Relaxed crystal structures

BaSrTbBiO6 (F-43m), relaxed in r2SCAN:
{"group": "F-43m", "cell": {"a": 8.578}, "sites": [["Ba", "4a", 0, 0, 0], ["Sr", "4b", 0.5, 0.5, 0.5], ["Tb", "4c", 0.25, 0.25, 0.25], ["Bi", "4d", 0.75, 0.75, 0.75], ["O", "24g", 0.5076, 0.25, 0.25]]}

BaSrHfTiO6 (F-43m), relaxed in r2SCAN:
{"group": "F-43m", "cell": {"a": 8.094}, "sites": [["Ba", "4a", 0, 0, 0], ["Sr", "4b", 0.5, 0.5, 0.5], ["Hf", "4c", 0.25, 0.25, 0.25], ["Ti", "4d", 0.75, 0.75, 0.75], ["O", "24g", 0.5064, 0.25, 0.25]]}

SrHF (F-43m), relaxed in r2SCAN:
{"group": "F-43m", "cell": {"a": 5.809}, "sites": [["Sr", "4a", 0, 0, 0], ["H", "4c", 0.25, 0.25, 0.25], ["F", "4d", 0.75, 0.75, 0.75]]}

Sr3CaH6F2 (F-43m), relaxed in r2SCAN:
{"group": "F-43m", "cell": {"a": 11.461}, "sites": [["Ca", "4a", 0, 0, 0], ["Ca", "4b", 0.5, 0.5, 0.5], ["Sr", "24g", 0.0009, 0.25, 0.25], ["F", "16e", 0.1207, 0.1207, 0.1207], ["H", "16e", 0.8763, 0.8763, 0.8763], ["H", "16e", 0.3776, 0.3776, 0.3776], ["H", "16e", 0.6206, 0.6206, 0.6206]]}

CsSrRhH6 (F-43m), relaxed in r2SCAN:
{"group": "F-43m", "cell": {"a": 8.18}, "sites": [["Rh", "4a", 0, 0, 0], ["Cs", "4c", 0.25, 0.25, 0.25], ["Sr", "4d", 0.75, 0.75, 0.75], ["H", "24f", 0.2038, 0, 0]]}

Sr2GeS4 (Fd-3m), relaxed in r2SCAN:
{"group": "Fd-3m", "origin": 2, "cell": {"a": 11.366}, "sites": [["Ge", "8a", 0.125, 0.125, 0.125], ["Sr", "16d", 0.5, 0.5, 0.5], ["S", "32e", 0.2394, 0.2394, 0.2394]]}

Sr4Nd4N2H7F7 (F-43m), relaxed in r2SCAN:
{"group": "F-43m", "cell": {"a": 11.386}, "sites": [["Sr", "16e", 0.6249, 0.6249, 0.6249], ["Nd", "16e", 0.1246, 0.1246, 0.1246], ["N", "4a", 0, 0, 0], ["N", "4c", 0.25, 0.25, 0.25], ["H", "4b", 0.5, 0.5, 0.5], ["H", "24g", -0.0001, 0.25, 0.25], ["F", "4d", 0.75, 0.75, 0.75], ["F", "24f", 0.2567, 0, 0]]}

Sr3CaH6F2 (F-43m), relaxed in HSEsol:
{"group": "F-43m", "cell": {"a": 11.355}, "sites": [["Ca", "4a", 0, 0, 0], ["Ca", "4b", 0.5, 0.5, 0.5], ["Sr", "24g", 0.001, 0.25, 0.25], ["F", "16e", 0.121, 0.121, 0.121], ["H", "16e", 0.8762, 0.8762, 0.8762], ["H", "16e", 0.3779, 0.3779, 0.3779], ["H", "16e", 0.6209, 0.6209, 0.6209]]}

BaSrHfTiO6 (F-43m), relaxed in HSEsol:
{"group": "F-43m", "cell": {"a": 8.017}, "sites": [["Ba", "4a", 0, 0, 0], ["Sr", "4b", 0.5, 0.5, 0.5], ["Hf", "4c", 0.25, 0.25, 0.25], ["Ti", "4d", 0.75, 0.75, 0.75], ["O", "24g", 0.507, 0.25, 0.25]]}

KSrHfNbO6 (F-43m), relaxed in r2SCAN:
{"group": "F-43m", "cell": {"a": 8.118}, "sites": [["K", "4a", 0, 0, 0], ["Sr", "4b", 0.5, 0.5, 0.5], ["Hf", "4c", 0.25, 0.25, 0.25], ["Nb", "4d", 0.75, 0.75, 0.75], ["O", "24g", 0.5052, 0.25, 0.25]]}

RbSrSnNbO6 (F-43m), relaxed in r2SCAN:
{"group": "F-43m", "cell": {"a": 8.108}, "sites": [["Rb", "4a", 0, 0, 0], ["Sr", "4b", 0.5, 0.5, 0.5], ["Sn", "4c", 0.25, 0.25, 0.25], ["Nb", "4d", 0.75, 0.75, 0.75], ["O", "24g", 0.5047, 0.25, 0.25]]}

Sr3CaH6F2 (Pm), relaxed in r2SCAN:
{"group": "Pm", "cell": {"a": 6.287, "b": 3.8, "c": 7.245, "beta": 90.73}, "sites": [["Ca", "1a", 0.24, 0, 0.11], ["Sr", "1b", 0.2565, 0.5, 0.6143], ["Sr", "1b", 0.7623, 0.5, 0.8956], ["Sr", "1a", 0.7403, 0, 0.3885], ["H", "1a", 0.3447, 0, 0.416], ["H", "1b", 0.1563, 0.5, 0.943], ["F", "1b", 0.6399, 0.5, 0.5776], ["F", "1a", 0.8757, 0, 0.0771], ["H", "1a", 0.9743, 0, 0.6827], ["H", "1b", 0.521, 0.5, 0.1759], ["H", "1b", 0.0225, 0.5, 0.3332], ["H", "1a", 0.4644, 0, 0.8405]]}
